Relaxed structures from a DFT study of As on Si's site at the Si core of the basal 30° Shockley partial in SiC (P63mc)

They can include metastable forms and reference structures, such as a clean host or a free molecule. Learned potentials proposed many of the starting structures, and made any amorphous part.

The defect in the perfect supercell (AsC448Si447), relaxed in r2SCAN:
896
Lattice="18.6574 -20.1532 -1.5388 18.6574 20.1532 1.5388 0 0 12.3107" pbc="T T T"
As 18.658 -20.148 -1.535
Si 17.755 -17.616 0.023
C 17.767 -15.735 -0.003
Si 15.986 -15.11 -0.001
Si 21.325 -15.11 0
C 15.991 -13.225 0
C 21.323 -13.225 -0.001
Si 14.213 -12.594 0.001
Si 19.547 -12.592 0
Si 24.878 -12.595 0
C 14.216 -10.701 0.001
C 19.547 -10.7 0.001
C 24.877 -10.701 0.001
Si 10.662 -10.077 0.001
Si 15.992 -10.076 0.001
Si 21.324 -10.076 0.001
Si 26.655 -10.077 0.001
C 10.662 -8.189 0
C 15.992 -8.188 0
C 21.323 -8.188 0
C 26.653 -8.189 0
Si 7.109 -7.56 0
Si 12.438 -7.558 0
Si 17.769 -7.557 0
Si 23.1 -7.557 0
Si 28.43 -7.559 0
C 7.107 -5.664 -0.002
C 12.438 -5.663 -0.001
C 17.768 -5.663 -0.001
C 23.099 -5.663 -0.001
C 28.429 -5.664 -0.001
Si 5.332 -5.042 -0.002
Si 10.662 -5.04 -0.001
Si 15.992 -5.039 -0.001
Si 21.322 -5.039 -0.001
Si 26.652 -5.04 -0.001
Si 31.981 -5.043 -0.001
C 5.332 -3.152 -0.001
C 10.662 -3.151 -0.001
C 15.992 -3.151 0
C 21.323 -3.151 0
C 26.653 -3.151 0.001
C 31.983 -3.152 0.001
Si 3.559 -2.526 0
Si 8.886 -2.52 0
Si 14.216 -2.52 0
Si 19.546 -2.519 0
Si 24.876 -2.52 0.001
Si 30.203 -2.521 0.001
C 3.557 -0.627 0.003
C 8.886 -0.626 0.001
C 14.216 -0.625 0.001
C 19.547 -0.625 0.001
C 24.877 -0.625 0.002
C 30.207 -0.626 0.003
C 35.504 -0.637 0.004
Si 5.342 0 0.001
Si 10.664 -0.001 0.001
Si 15.993 -0.001 0.001
Si 21.323 -0.001 0.001
Si 26.653 -0.001 0.002
Si 31.979 0.001 0.003
C 18.658 -18.265 1.54
Si 20.437 -17.629 1.542
C 15.102 -15.738 1.537
C 20.433 -15.739 1.536
Si 18.658 -15.109 1.54
C 13.326 -13.227 1.539
C 18.657 -13.225 1.538
C 23.988 -13.227 1.538
Si 16.88 -12.593 1.54
Si 22.213 -12.593 1.539
C 11.55 -10.701 1.54
C 16.881 -10.701 1.54
C 22.212 -10.701 1.54
Si 13.327 -10.076 1.54
Si 18.658 -10.075 1.54
Si 23.989 -10.076 1.54
C 7.996 -8.189 1.539
C 13.327 -8.189 1.539
C 18.657 -8.188 1.539
C 23.988 -8.189 1.539
C 29.319 -8.189 1.539
Si 9.773 -7.558 1.539
Si 15.104 -7.557 1.539
Si 20.434 -7.557 1.539
Si 25.765 -7.558 1.539
C 9.773 -5.664 1.537
C 15.103 -5.663 1.538
C 20.434 -5.663 1.538
C 25.764 -5.663 1.538
C 31.094 -5.664 1.538
Si 7.997 -5.041 1.537
Si 13.326 -5.039 1.538
Si 18.657 -5.039 1.538
Si 23.987 -5.039 1.538
Si 29.316 -5.041 1.538
C 7.997 -3.151 1.538
C 13.327 -3.151 1.538
C 18.657 -3.151 1.539
C 23.988 -3.151 1.539
C 29.318 -3.151 1.54
Si 6.223 -2.521 1.539
Si 11.551 -2.52 1.538
Si 16.881 -2.519 1.539
Si 22.211 -2.519 1.539
Si 27.54 -2.52 1.54
Si 32.867 -2.524 1.541
C 6.221 -0.626 1.541
C 11.551 -0.625 1.539
C 16.881 -0.625 1.54
C 22.212 -0.625 1.54
C 27.542 -0.625 1.541
C 32.871 -0.627 1.542
Si 2.699 0.007 1.546
Si 8.001 -0.001 1.54
Si 13.328 -0.001 1.539
Si 18.658 -0.001 1.54
Si 23.988 -0.001 1.54
Si 29.317 -0.001 1.542
C 2.667 1.889 1.539
C 7.997 1.887 1.538
C 13.327 1.887 1.538
C 18.658 1.887 1.539
C 23.988 1.887 1.54
C 29.318 1.888 1.541
C 34.648 1.889 1.541
Si 4.452 2.523 1.539
Si 9.775 2.519 1.538
Si 15.104 2.518 1.538
Si 20.434 2.518 1.539
Si 25.764 2.518 1.54
Si 31.092 2.52 1.541
C 4.441 4.414 1.536
C 9.772 4.413 1.537
C 15.103 4.413 1.538
C 20.434 4.413 1.538
C 25.764 4.413 1.538
C 31.094 4.414 1.538
Si 7.997 5.038 1.537
Si 13.327 5.037 1.538
Si 18.657 5.036 1.538
Si 23.987 5.036 1.538
Si 29.316 5.038 1.538
C 7.996 6.926 1.538
C 13.327 6.925 1.539
C 18.657 6.925 1.539
C 23.988 6.925 1.539
C 29.318 6.926 1.539
Si 11.55 7.556 1.539
Si 16.881 7.555 1.539
Si 22.211 7.555 1.539
Si 27.541 7.557 1.539
C 11.55 9.451 1.54
C 16.881 9.451 1.54
C 22.212 9.451 1.54
C 27.542 9.451 1.54
Si 13.327 10.074 1.54
Si 18.658 10.072 1.54
Si 23.989 10.074 1.54
C 13.326 11.963 1.539
C 18.658 11.963 1.539
C 23.989 11.963 1.539
Si 15.102 12.591 1.539
Si 20.435 12.59 1.538
C 15.102 14.488 1.537
C 20.433 14.489 1.537
Si 18.656 15.103 1.537
C 18.657 17.007 1.539
Si 16.871 17.602 1.54
Si 18.648 -20.146 1.57
C 0.909 -0.639 1.574
Si 34.63 0.007 1.566
Si 17.766 -17.63 3.083
C 17.767 -15.738 3.075
Si 15.989 -15.112 3.077
Si 21.324 -15.113 3.076
C 15.992 -13.226 3.078
C 21.323 -13.226 3.077
Si 14.214 -12.594 3.078
Si 19.547 -12.593 3.078
Si 24.878 -12.595 3.077
C 14.216 -10.701 3.079
C 19.547 -10.7 3.079
C 24.877 -10.701 3.079
Si 10.662 -10.077 3.079
Si 15.992 -10.076 3.079
Si 21.324 -10.076 3.079
Si 26.655 -10.077 3.079
C 10.662 -8.189 3.078
C 15.992 -8.188 3.078
C 21.323 -8.188 3.078
C 26.653 -8.189 3.078
Si 7.108 -7.56 3.077
Si 12.438 -7.558 3.078
Si 17.769 -7.557 3.078
Si 23.1 -7.557 3.078
Si 28.43 -7.559 3.078
C 7.107 -5.664 3.076
C 12.438 -5.663 3.076
C 17.768 -5.663 3.077
C 23.099 -5.663 3.077
C 28.429 -5.664 3.077
Si 5.332 -5.042 3.076
Si 10.662 -5.04 3.076
Si 15.992 -5.039 3.077
Si 21.322 -5.039 3.077
Si 26.652 -5.04 3.077
Si 31.981 -5.042 3.077
C 5.332 -3.152 3.077
C 10.662 -3.151 3.077
C 15.992 -3.151 3.077
C 21.323 -3.151 3.078
C 26.653 -3.151 3.079
C 31.983 -3.152 3.079
Si 3.558 -2.525 3.081
Si 8.886 -2.52 3.077
Si 14.216 -2.52 3.077
Si 19.546 -2.519 3.078
Si 24.876 -2.52 3.078
Si 30.204 -2.521 3.079
C 3.557 -0.627 3.083
C 8.886 -0.626 3.079
C 14.216 -0.625 3.078
C 19.546 -0.625 3.079
C 24.877 -0.625 3.079
C 30.207 -0.626 3.08
C 35.539 -0.627 3.082
Si 5.339 0 3.081
Si 10.664 -0.001 3.078
Si 15.993 -0.001 3.078
Si 21.323 -0.001 3.079
Si 26.653 -0.001 3.08
Si 31.979 0 3.084
C 5.332 1.887 3.077
C 10.662 1.887 3.077
C 15.992 1.887 3.078
C 21.323 1.887 3.078
C 26.653 1.887 3.079
C 31.983 1.888 3.079
Si 7.111 2.52 3.077
Si 12.44 2.518 3.077
Si 17.769 2.518 3.078
Si 23.099 2.518 3.078
Si 28.428 2.519 3.079
Si 33.754 2.523 3.084
C 7.107 4.413 3.075
C 12.438 4.413 3.076
C 17.768 4.413 3.077
C 23.099 4.413 3.077
C 28.429 4.413 3.077
Si 5.332 5.04 3.076
Si 10.662 5.037 3.076
Si 15.992 5.036 3.077
Si 21.322 5.036 3.077
Si 26.651 5.037 3.077
Si 31.98 5.04 3.077
C 10.662 6.926 3.077
C 15.992 6.925 3.078
C 21.323 6.925 3.078
C 26.653 6.926 3.078
Si 8.885 7.557 3.077
Si 14.215 7.556 3.078
Si 19.546 7.555 3.078
Si 24.876 7.556 3.078
Si 30.206 7.558 3.078
C 8.885 9.451 3.079
C 14.216 9.451 3.079
C 19.547 9.45 3.079
C 24.877 9.451 3.079
Si 10.662 10.075 3.079
Si 15.992 10.073 3.079
Si 21.324 10.073 3.079
Si 26.654 10.075 3.079
C 15.992 11.963 3.078
C 21.323 11.963 3.078
Si 12.437 12.593 3.078
Si 17.769 12.59 3.078
Si 23.101 12.592 3.078
C 17.767 14.489 3.076
C 23.1 14.488 3.076
Si 15.988 15.105 3.078
Si 21.326 15.105 3.077
C 15.989 16.999 3.08
C 21.326 16.999 3.078
Si 19.552 17.602 3.087
C 18.659 -18.266 4.617
Si 20.436 -17.631 4.616
C 15.102 -15.739 4.614
C 20.433 -15.739 4.613
Si 18.657 -15.112 4.614
C 13.326 -13.227 4.617
C 18.657 -13.226 4.616
C 23.988 -13.227 4.616
Si 16.88 -12.593 4.617
Si 22.213 -12.594 4.616
C 11.55 -10.701 4.618
C 16.881 -10.701 4.618
C 22.212 -10.701 4.617
Si 13.327 -10.076 4.617
Si 18.658 -10.075 4.617
Si 23.989 -10.076 4.617
C 7.996 -8.189 4.617
C 13.327 -8.189 4.617
C 18.658 -8.188 4.617
C 23.988 -8.189 4.617
C 29.319 -8.189 4.617
Si 9.773 -7.558 4.616
Si 15.104 -7.557 4.616
Si 20.434 -7.557 4.617
Si 25.765 -7.558 4.617
C 9.773 -5.664 4.615
C 15.103 -5.663 4.615
C 20.434 -5.663 4.616
C 25.764 -5.663 4.616
C 31.094 -5.664 4.616
Si 7.997 -5.041 4.615
Si 13.326 -5.039 4.615
Si 18.657 -5.039 4.616
Si 23.987 -5.039 4.616
Si 29.317 -5.04 4.616
C 7.997 -3.151 4.616
C 13.327 -3.151 4.616
C 18.657 -3.151 4.617
C 23.988 -3.151 4.617
C 29.318 -3.151 4.618
Si 6.222 -2.521 4.617
Si 11.551 -2.52 4.616
Si 16.881 -2.519 4.616
Si 22.211 -2.519 4.617
Si 27.54 -2.52 4.618
Si 32.87 -2.521 4.619
C 0.893 -0.628 4.622
C 6.221 -0.626 4.619
C 11.551 -0.625 4.617
C 16.881 -0.625 4.617
C 22.212 -0.625 4.618
C 27.542 -0.625 4.619
C 32.873 -0.625 4.62
Si 2.671 0.001 4.622
Si 8 -0.001 4.617
Si 13.328 -0.001 4.617
Si 18.658 -0.001 4.617
Si 23.988 -0.001 4.618
Si 29.317 -0.001 4.62
Si 34.645 0.001 4.625
C 2.667 1.887 4.616
C 7.997 1.887 4.616
C 13.327 1.887 4.616
C 18.658 1.887 4.617
C 23.988 1.887 4.617
C 29.318 1.888 4.618
C 34.649 1.888 4.618
Si 4.446 2.52 4.616
Si 9.775 2.519 4.616
Si 15.104 2.518 4.616
Si 20.434 2.518 4.617
Si 25.764 2.518 4.618
Si 31.092 2.52 4.619
C 4.441 4.414 4.614
C 9.772 4.413 4.615
C 15.103 4.413 4.615
C 20.434 4.413 4.616
C 25.764 4.413 4.616
C 31.094 4.414 4.615
Si 7.997 5.038 4.615
Si 13.327 5.037 4.615
Si 18.657 5.036 4.616
Si 23.987 5.036 4.616
Si 29.316 5.038 4.616
C 7.996 6.926 4.616
C 13.327 6.925 4.616
C 18.657 6.925 4.617
C 23.988 6.925 4.617
C 29.318 6.926 4.617
Si 11.55 7.556 4.616
Si 16.881 7.555 4.617
Si 22.211 7.556 4.617
Si 27.541 7.557 4.617
C 11.55 9.451 4.618
C 16.881 9.451 4.618
C 22.212 9.451 4.618
C 27.542 9.451 4.618
Si 13.327 10.074 4.618
Si 18.658 10.073 4.618
Si 23.989 10.074 4.618
C 13.326 11.963 4.617
C 18.658 11.963 4.617
C 23.989 11.963 4.617
Si 15.103 12.591 4.617
Si 20.435 12.591 4.617
C 15.102 14.488 4.616
C 20.433 14.488 4.615
Si 18.656 15.105 4.617
C 18.656 16.999 4.62
Si 16.878 17.627 4.62
Si 17.766 -17.63 6.15
C 17.767 -15.738 6.152
Si 15.989 -15.112 6.153
Si 21.324 -15.113 6.151
C 15.992 -13.226 6.155
C 21.323 -13.226 6.155
Si 14.214 -12.594 6.156
Si 19.547 -12.593 6.154
Si 24.878 -12.595 6.154
C 14.216 -10.701 6.156
C 19.547 -10.7 6.156
C 24.877 -10.701 6.156
Si 10.662 -10.077 6.156
Si 15.992 -10.076 6.156
Si 21.324 -10.076 6.156
Si 26.654 -10.077 6.156
C 10.662 -8.189 6.155
C 15.992 -8.188 6.155
C 21.323 -8.188 6.155
C 26.653 -8.189 6.156
Si 7.108 -7.559 6.155
Si 12.438 -7.558 6.155
Si 17.769 -7.557 6.155
Si 23.1 -7.557 6.155
Si 28.43 -7.559 6.156
C 7.107 -5.664 6.154
C 12.438 -5.663 6.154
C 17.768 -5.663 6.154
C 23.099 -5.663 6.154
C 28.429 -5.664 6.154
Si 5.332 -5.042 6.154
Si 10.662 -5.04 6.154
Si 15.992 -5.039 6.154
Si 21.322 -5.039 6.155
Si 26.652 -5.04 6.155
Si 31.981 -5.041 6.155
C 5.332 -3.152 6.155
C 10.662 -3.151 6.155
C 15.992 -3.151 6.155
C 21.323 -3.151 6.156
C 26.653 -3.151 6.156
C 31.983 -3.151 6.156
Si 3.557 -2.522 6.155
Si 8.886 -2.52 6.155
Si 14.216 -2.52 6.155
Si 19.546 -2.519 6.155
Si 24.876 -2.52 6.156
Si 30.205 -2.521 6.157
C 3.556 -0.626 6.158
C 8.886 -0.626 6.156
C 14.216 -0.625 6.156
C 19.547 -0.625 6.156
C 24.877 -0.625 6.157
C 30.207 -0.626 6.158
C 35.54 -0.626 6.159
Si -0.001 0.001 6.158
Si 5.335 0 6.157
Si 10.664 -0.001 6.156
Si 15.993 -0.001 6.156
Si 21.323 -0.001 6.156
Si 26.653 -0.001 6.157
Si 31.981 0 6.158
C 5.332 1.888 6.154
C 10.662 1.887 6.155
C 15.992 1.887 6.155
C 21.323 1.887 6.156
C 26.653 1.887 6.157
C 31.983 1.888 6.157
Si 7.11 2.519 6.154
Si 12.44 2.518 6.155
Si 17.769 2.518 6.155
Si 23.099 2.518 6.156
Si 28.428 2.519 6.157
Si 33.756 2.521 6.156
C 7.107 4.413 6.153
C 12.438 4.413 6.154
C 17.768 4.413 6.154
C 23.099 4.413 6.155
C 28.429 4.413 6.155
Si 5.332 5.039 6.153
Si 10.662 5.037 6.154
Si 15.992 5.036 6.154
Si 21.322 5.036 6.155
Si 26.651 5.037 6.155
Si 31.981 5.039 6.154
C 10.662 6.926 6.155
C 15.992 6.925 6.155
C 21.323 6.925 6.155
C 26.653 6.926 6.156
Si 8.885 7.557 6.155
Si 14.215 7.556 6.155
Si 19.546 7.555 6.155
Si 24.876 7.556 6.156
Si 30.206 7.558 6.156
C 8.885 9.451 6.156
C 14.216 9.451 6.157
C 19.547 9.45 6.157
C 24.877 9.451 6.157
Si 10.662 10.075 6.156
Si 15.992 10.073 6.157
Si 21.324 10.073 6.156
Si 26.654 10.075 6.156
C 15.992 11.963 6.156
C 21.323 11.963 6.155
Si 12.437 12.594 6.156
Si 17.768 12.591 6.156
Si 23.101 12.593 6.155
C 17.767 14.488 6.154
C 23.099 14.489 6.153
Si 15.99 15.11 6.155
Si 21.323 15.11 6.154
C 15.991 17.001 6.157
C 21.323 17.001 6.155
Si 19.549 17.628 6.159
Si 18.648 -20.145 7.67
C 18.658 -18.264 7.693
Si 20.437 -17.629 7.689
C 15.102 -15.738 7.692
C 20.433 -15.738 7.691
Si 18.658 -15.109 7.688
C 13.326 -13.226 7.694
C 18.657 -13.225 7.694
C 23.988 -13.227 7.693
Si 16.88 -12.593 7.694
Si 22.213 -12.593 7.693
C 11.55 -10.701 7.695
C 16.881 -10.7 7.695
C 22.212 -10.701 7.695
Si 13.327 -10.076 7.695
Si 18.658 -10.075 7.695
Si 23.989 -10.076 7.695
C 7.996 -8.189 7.694
C 13.327 -8.189 7.694
C 18.657 -8.188 7.694
C 23.988 -8.189 7.694
C 29.319 -8.189 7.695
Si 9.773 -7.558 7.694
Si 15.104 -7.557 7.694
Si 20.434 -7.557 7.694
Si 25.765 -7.558 7.694
C 9.773 -5.664 7.693
C 15.103 -5.663 7.693
C 20.434 -5.663 7.693
C 25.764 -5.663 7.693
C 31.094 -5.664 7.693
Si 7.997 -5.041 7.692
Si 13.327 -5.039 7.693
Si 18.657 -5.039 7.693
Si 23.987 -5.039 7.693
Si 29.317 -5.04 7.693
C 7.997 -3.151 7.693
C 13.327 -3.151 7.694
C 18.657 -3.151 7.694
C 23.988 -3.151 7.695
C 29.318 -3.151 7.695
Si 6.222 -2.521 7.693
Si 11.551 -2.52 7.694
Si 16.881 -2.519 7.694
Si 22.211 -2.519 7.695
Si 27.54 -2.52 7.695
Si 32.87 -2.521 7.695
C 0.893 -0.627 7.696
C 6.221 -0.626 7.695
C 11.551 -0.625 7.695
C 16.881 -0.625 7.695
C 22.212 -0.625 7.695
C 27.542 -0.625 7.697
C 32.873 -0.625 7.698
Si 2.671 0.001 7.693
Si 8 -0.001 7.695
Si 13.328 -0.001 7.695
Si 18.658 -0.001 7.695
Si 23.988 -0.001 7.696
Si 29.317 -0.001 7.696
Si 34.645 0 7.692
C 2.667 1.888 7.694
C 7.997 1.887 7.693
C 13.327 1.887 7.694
C 18.658 1.887 7.694
C 23.988 1.887 7.695
C 29.318 1.888 7.696
C 34.649 1.888 7.695
Si 4.446 2.521 7.692
Si 9.775 2.519 7.693
Si 15.104 2.518 7.694
Si 20.434 2.518 7.694
Si 25.764 2.518 7.695
Si 31.092 2.52 7.695
C 4.441 4.414 7.691
C 9.772 4.413 7.692
C 15.103 4.413 7.693
C 20.434 4.413 7.694
C 25.764 4.413 7.694
C 31.094 4.414 7.693
Si 7.997 5.038 7.692
Si 13.327 5.037 7.693
Si 18.657 5.036 7.693
Si 23.987 5.036 7.694
Si 29.316 5.038 7.693
C 7.996 6.926 7.693
C 13.327 6.925 7.694
C 18.657 6.925 7.694
C 23.988 6.925 7.694
C 29.318 6.926 7.695
Si 11.55 7.556 7.694
Si 16.881 7.555 7.694
Si 22.211 7.556 7.694
Si 27.541 7.557 7.695
C 11.55 9.451 7.695
C 16.881 9.45 7.695
C 22.212 9.451 7.695
C 27.542 9.451 7.695
Si 13.327 10.074 7.695
Si 18.658 10.072 7.695
Si 23.989 10.074 7.695
C 13.327 11.963 7.695
C 18.658 11.963 7.694
C 23.988 11.963 7.694
Si 15.103 12.592 7.694
Si 20.435 12.592 7.694
C 15.102 14.489 7.693
C 20.433 14.488 7.692
Si 18.657 15.109 7.693
C 18.657 17.001 7.695
Si 16.88 17.631 7.696
Si 17.755 -17.616 9.209
C 17.767 -15.735 9.229
Si 15.986 -15.109 9.23
Si 21.325 -15.11 9.227
C 15.991 -13.225 9.233
C 21.323 -13.225 9.232
Si 14.213 -12.593 9.233
Si 19.547 -12.592 9.232
Si 24.878 -12.595 9.232
C 14.216 -10.701 9.234
C 19.547 -10.7 9.234
C 24.877 -10.701 9.234
Si 10.662 -10.077 9.234
Si 15.992 -10.075 9.234
Si 21.324 -10.076 9.234
Si 26.655 -10.077 9.234
C 10.662 -8.189 9.233
C 15.992 -8.188 9.233
C 21.323 -8.188 9.233
C 26.653 -8.189 9.233
Si 7.109 -7.559 9.233
Si 12.438 -7.558 9.233
Si 17.769 -7.557 9.233
Si 23.1 -7.557 9.233
Si 28.43 -7.559 9.233
C 7.107 -5.664 9.231
C 12.438 -5.663 9.232
C 17.768 -5.663 9.232
C 23.099 -5.663 9.232
C 28.429 -5.664 9.232
Si 5.332 -5.042 9.231
Si 10.662 -5.04 9.232
Si 15.992 -5.039 9.232
Si 21.322 -5.039 9.232
Si 26.652 -5.04 9.232
Si 31.981 -5.042 9.232
C 5.332 -3.152 9.232
C 10.662 -3.151 9.232
C 15.992 -3.151 9.233
C 21.323 -3.151 9.233
C 26.653 -3.151 9.234
C 31.983 -3.152 9.234
Si 3.558 -2.525 9.23
Si 8.886 -2.52 9.232
Si 14.216 -2.52 9.233
Si 19.546 -2.519 9.233
Si 24.876 -2.52 9.234
Si 30.204 -2.521 9.234
C 3.557 -0.627 9.233
C 8.886 -0.626 9.234
C 14.216 -0.625 9.234
C 19.546 -0.625 9.234
C 24.877 -0.625 9.235
C 30.207 -0.626 9.236
C 35.539 -0.627 9.236
Si 5.339 0 9.233
Si 10.664 -0.001 9.233
Si 15.993 -0.001 9.233
Si 21.323 -0.001 9.234
Si 26.653 -0.001 9.235
Si 31.979 0 9.233
C 5.332 1.887 9.232
C 10.662 1.887 9.232
C 15.992 1.887 9.233
C 21.323 1.887 9.234
C 26.653 1.887 9.235
C 31.983 1.888 9.235
Si 7.112 2.52 9.231
Si 12.44 2.518 9.232
Si 17.769 2.518 9.233
Si 23.099 2.518 9.234
Si 28.428 2.519 9.234
Si 33.754 2.523 9.229
C 7.107 4.413 9.231
C 12.438 4.413 9.232
C 17.768 4.413 9.232
C 23.099 4.413 9.232
C 28.429 4.413 9.232
Si 5.332 5.04 9.229
Si 10.662 5.037 9.231
Si 15.992 5.036 9.232
Si 21.322 5.036 9.232
Si 26.651 5.037 9.233
Si 31.98 5.04 9.231
C 10.662 6.926 9.232
C 15.992 6.925 9.233
C 21.323 6.925 9.233
C 26.653 6.926 9.233
Si 8.885 7.557 9.232
Si 14.215 7.556 9.233
Si 19.546 7.555 9.233
Si 24.876 7.556 9.233
Si 30.206 7.558 9.233
C 8.885 9.451 9.234
C 14.216 9.451 9.234
C 19.547 9.45 9.234
C 24.877 9.451 9.234
Si 10.662 10.075 9.234
Si 15.992 10.073 9.234
Si 21.324 10.073 9.234
Si 26.654 10.075 9.234
C 15.992 11.963 9.233
C 21.323 11.963 9.233
Si 12.437 12.594 9.233
Si 17.768 12.591 9.232
Si 23.101 12.593 9.233
C 17.767 14.488 9.23
C 23.099 14.489 9.231
Si 15.99 15.11 9.231
Si 21.324 15.109 9.23
C 15.991 17.001 9.233
C 21.323 17.001 9.232
Si 19.549 17.628 9.231
C 0.908 -0.638 10.745
C 18.658 -18.222 10.771
Si 20.462 -17.616 10.771
C 15.102 -15.738 10.77
C 20.433 -15.735 10.769
Si 18.656 -15.108 10.769
C 13.326 -13.227 10.772
C 18.657 -13.225 10.771
C 23.988 -13.226 10.771
Si 16.879 -12.592 10.772
Si 22.213 -12.593 10.771
C 11.55 -10.701 10.773
C 16.881 -10.7 10.773
C 22.212 -10.701 10.773
Si 13.327 -10.076 10.773
Si 18.658 -10.075 10.773
Si 23.989 -10.076 10.773
C 7.997 -8.189 10.772
C 13.327 -8.189 10.772
C 18.658 -8.188 10.772
C 23.988 -8.189 10.772
C 29.319 -8.189 10.772
Si 9.773 -7.558 10.772
Si 15.104 -7.557 10.772
Si 20.434 -7.557 10.772
Si 25.765 -7.558 10.772
C 9.773 -5.664 10.77
C 15.103 -5.663 10.771
C 20.434 -5.663 10.771
C 25.764 -5.663 10.771
C 31.094 -5.664 10.771
Si 7.997 -5.041 10.77
Si 13.326 -5.039 10.771
Si 18.657 -5.039 10.771
Si 23.987 -5.039 10.771
Si 29.316 -5.041 10.771
C 7.997 -3.151 10.771
C 13.327 -3.151 10.771
C 18.657 -3.151 10.772
C 23.988 -3.151 10.772
C 29.318 -3.151 10.773
Si 6.223 -2.521 10.771
Si 11.551 -2.52 10.771
Si 16.881 -2.519 10.772
Si 22.211 -2.519 10.772
Si 27.54 -2.52 10.773
Si 32.867 -2.524 10.773
C 6.222 -0.626 10.773
C 11.551 -0.625 10.772
C 16.881 -0.625 10.773
C 22.212 -0.625 10.773
C 27.542 -0.625 10.774
C 32.871 -0.627 10.776
Si 2.698 0.007 10.769
Si 8.001 -0.001 10.772
Si 13.328 -0.001 10.772
Si 18.658 -0.001 10.773
Si 23.988 -0.001 10.773
Si 29.317 -0.001 10.774
Si 34.631 0.007 10.752
C 2.668 1.889 10.771
C 7.997 1.887 10.771
C 13.327 1.887 10.771
C 18.658 1.887 10.772
C 23.988 1.887 10.773
C 29.318 1.888 10.774
C 34.648 1.889 10.772
Si 4.452 2.522 10.769
Si 9.776 2.519 10.771
Si 15.104 2.518 10.771
Si 20.434 2.518 10.772
Si 25.764 2.518 10.773
Si 31.092 2.52 10.773
C 4.441 4.414 10.769
C 9.772 4.413 10.77
C 15.103 4.413 10.771
C 20.434 4.413 10.771
C 25.764 4.413 10.771
C 31.094 4.414 10.771
Si 7.997 5.038 10.77
Si 13.327 5.037 10.771
Si 18.657 5.036 10.771
Si 23.987 5.036 10.771
Si 29.316 5.038 10.771
C 7.996 6.926 10.771
C 13.327 6.925 10.772
C 18.657 6.925 10.772
C 23.988 6.925 10.772
C 29.318 6.926 10.772
Si 11.55 7.556 10.772
Si 16.881 7.555 10.772
Si 22.211 7.556 10.772
Si 27.541 7.557 10.772
C 11.55 9.451 10.773
C 16.881 9.451 10.773
C 22.212 9.451 10.773
C 27.542 9.451 10.773
Si 13.327 10.074 10.773
Si 18.658 10.073 10.773
Si 23.989 10.074 10.773
C 13.326 11.963 10.772
C 18.658 11.963 10.772
C 23.989 11.963 10.772
Si 15.103 12.591 10.771
Si 20.435 12.591 10.771
C 15.102 14.488 10.769
C 20.433 14.488 10.769
Si 18.656 15.105 10.768
C 18.657 16.999 10.77
Si 16.878 17.627 10.77
C 5.333 1.888 12.31
C 10.662 1.887 12.31
C 15.992 1.887 12.311
C 21.323 1.887 12.311
C 26.653 1.887 12.312
C 31.983 1.888 12.312
Si 7.112 2.52 12.31
Si 12.44 2.518 12.31
Si 17.769 2.518 12.311
Si 23.099 2.518 12.311
Si 28.428 2.519 12.312
Si 33.754 2.524 12.311
C 7.107 4.414 12.308
C 12.438 4.413 12.309
C 17.768 4.413 12.31
C 23.099 4.413 12.31
C 28.429 4.413 12.31
Si 5.332 5.04 12.308
Si 10.662 5.037 12.309
Si 15.992 5.036 12.31
Si 21.322 5.036 12.31
Si 26.651 5.037 12.31
Si 31.98 5.04 12.31
C 10.662 6.926 12.31
C 15.992 6.925 12.311
C 21.323 6.925 12.311
C 26.653 6.926 12.311
Si 8.885 7.557 12.31
Si 14.215 7.556 12.311
Si 19.546 7.555 12.311
Si 24.876 7.556 12.311
Si 30.206 7.558 12.311
C 8.885 9.451 12.312
C 14.216 9.451 12.312
C 19.547 9.451 12.312
C 24.877 9.451 12.312
Si 10.662 10.075 12.312
Si 15.992 10.073 12.312
Si 21.324 10.073 12.312
Si 26.654 10.075 12.312
C 15.992 11.963 12.311
C 21.323 11.963 12.311
Si 12.437 12.593 12.311
Si 17.769 12.59 12.31
Si 23.101 12.592 12.31
C 17.767 14.489 12.309
C 23.1 14.488 12.309
Si 15.988 15.105 12.308
Si 21.325 15.105 12.308
C 15.99 16.999 12.31
C 21.326 16.999 12.309
Si 19.552 17.602 12.304
